Relaxed crystal structures

Sc2Au5Al (P4/mmm), relaxed in r2SCAN:
{"group": "P4/mmm", "cell": {"a": 3.422, "c": 12.277}, "sites": [["Al", "1a", 0, 0, 0], ["Au", "2h", 0.5, 0.5, 0.1116], ["Au", "2g", 0, 0, 0.2428], ["Sc", "2h", 0.5, 0.5, 0.3619], ["Au", "1b", 0, 0, 0.5]]}

Sc4Ir8Al3Si (Pm-3m), relaxed in r2SCAN:
{"group": "Pm-3m", "cell": {"a": 6.188}, "sites": [["Si", "1a", 0, 0, 0], ["Al", "3c", 0, 0.5, 0.5], ["Sc", "1b", 0.5, 0.5, 0.5], ["Sc", "3d", 0.5, 0, 0], ["Ir", "8g", 0.2479, 0.2479, 0.2479]]}

Sc2Ir4ZnAl (P4/mmm), relaxed in r2SCAN:
{"group": "P4/mmm", "cell": {"a": 4.387, "c": 6.221}, "sites": [["Al", "1a", 0, 0, 0], ["Zn", "1d", 0.5, 0.5, 0.5], ["Sc", "1c", 0.5, 0.5, 0], ["Sc", "1b", 0, 0, 0.5], ["Ir", "4i", 0, 0.5, 0.2459]]}

Sc3Ir4Al (P4/mmm), relaxed in PBEsol:
{"group": "P4/mmm", "cell": {"a": 4.436, "c": 6.283}, "sites": [["Al", "1a", 0, 0, 0], ["Sc", "1d", 0.5, 0.5, 0.5], ["Sc", "1c", 0.5, 0.5, 0], ["Sc", "1b", 0, 0, 0.5], ["Ir", "4i", 0, 0.5, 0.2441]]}

Sc6Ir12Ga2Al3Sn (P4/mmm), relaxed in r2SCAN:
{"group": "P4/mmm", "cell": {"a": 4.359, "c": 19.251}, "sites": [["Sn", "1a", 0, 0, 0], ["Sc", "1c", 0.5, 0.5, 0], ["Al", "2h", 0.5, 0.5, 0.1727], ["Sc", "2g", 0, 0, 0.1739], ["Ga", "2g", 0, 0, 0.337], ["Sc", "2h", 0.5, 0.5, 0.3369], ["Al", "1d", 0.5, 0.5, 0.5], ["Sc", "1b", 0, 0, 0.5], ["Ir", "4i", 0, 0.5, 0.092], ["Ir", "4i", 0, 0.5, 0.2549], ["Ir", "4i", 0, 0.5, 0.4195]]}

Sc4Ir8GaAl2Sn (P4/mmm), relaxed in PBEsol:
{"group": "P4/mmm", "cell": {"a": 4.318, "c": 13.009}, "sites": [["Sn", "1a", 0, 0, 0], ["Sc", "1c", 0.5, 0.5, 0], ["Al", "2h", 0.5, 0.5, 0.2562], ["Sc", "2g", 0, 0, 0.2574], ["Ga", "1b", 0, 0, 0.5], ["Sc", "1d", 0.5, 0.5, 0.5], ["Ir", "4i", 0, 0.5, 0.1354], ["Ir", "4i", 0, 0.5, 0.3774]]}

Lu2Sc2Ag3Al (P-4m2), relaxed in PBEsol:
{"group": "P-4m2", "cell": {"a": 4.86, "c": 6.944}, "sites": [["Al", "1a", 0, 0, 0], ["Ag", "1b", 0.5, 0.5, 0], ["Ag", "1c", 0.5, 0.5, 0.5], ["Ag", "1d", 0, 0, 0.5], ["Sc", "2g", 0, 0.5, 0.2507], ["Lu", "2g", 0, 0.5, 0.7473]]}

Sc3Rh4Al (P4/mmm), relaxed in PBEsol:
{"group": "P4/mmm", "cell": {"a": 4.416, "c": 6.298}, "sites": [["Al", "1a", 0, 0, 0], ["Sc", "1d", 0.5, 0.5, 0.5], ["Sc", "1c", 0.5, 0.5, 0], ["Sc", "1b", 0, 0, 0.5], ["Rh", "4i", 0, 0.5, 0.2439]]}

Sc3Rh4Al (P4/mmm), relaxed in r2SCAN:
{"group": "P4/mmm", "cell": {"a": 4.446, "c": 6.335}, "sites": [["Al", "1a", 0, 0, 0], ["Sc", "1d", 0.5, 0.5, 0.5], ["Sc", "1c", 0.5, 0.5, 0], ["Sc", "1b", 0, 0, 0.5], ["Rh", "4i", 0, 0.5, 0.2434]]}

Sc2Rh4InAl (P4/mmm), relaxed in PBEsol:
{"group": "P4/mmm", "cell": {"a": 4.41, "c": 6.291}, "sites": [["Al", "1a", 0, 0, 0], ["In", "1d", 0.5, 0.5, 0.5], ["Sc", "1c", 0.5, 0.5, 0], ["Sc", "1b", 0, 0, 0.5], ["Rh", "4i", 0, 0.5, 0.2388]]}

YSc2Rh4Al (P4/mmm), relaxed in r2SCAN:
{"group": "P4/mmm", "cell": {"a": 4.503, "c": 6.5}, "sites": [["Al", "1a", 0, 0, 0], ["Y", "1d", 0.5, 0.5, 0.5], ["Sc", "1c", 0.5, 0.5, 0], ["Sc", "1b", 0, 0, 0.5], ["Rh", "4i", 0, 0.5, 0.2339]]}

Sc3Rh4Al (R-3m), relaxed in r2SCAN:
{"group": "R-3m", "cell": {"a": 4.457, "c": 21.842}, "sites": [["Al", "3a", 0, 0, 0], ["Sc", "3b", 0, 0, 0.5], ["Sc", "6c", 0, 0, 0.2537], ["Rh", "6c", 0, 0, 0.123], ["Rh", "6c", 0, 0, 0.374]]}

Sc3Rh4Al (P4/nmm), relaxed in r2SCAN:
{"group": "P4/nmm", "origin": 1, "cell": {"a": 4.457, "c": 12.603}, "sites": [["Rh", "2a", 0, 0, 0], ["Rh", "4f", 0, 0, 0.2434], ["Rh", "2b", 0, 0, 0.5], ["Al", "2c", 0, 0.5, 0.1236], ["Sc", "2c", 0, 0.5, 0.8806], ["Sc", "2c", 0, 0.5, 0.3689], ["Sc", "2c", 0, 0.5, 0.6265]]}
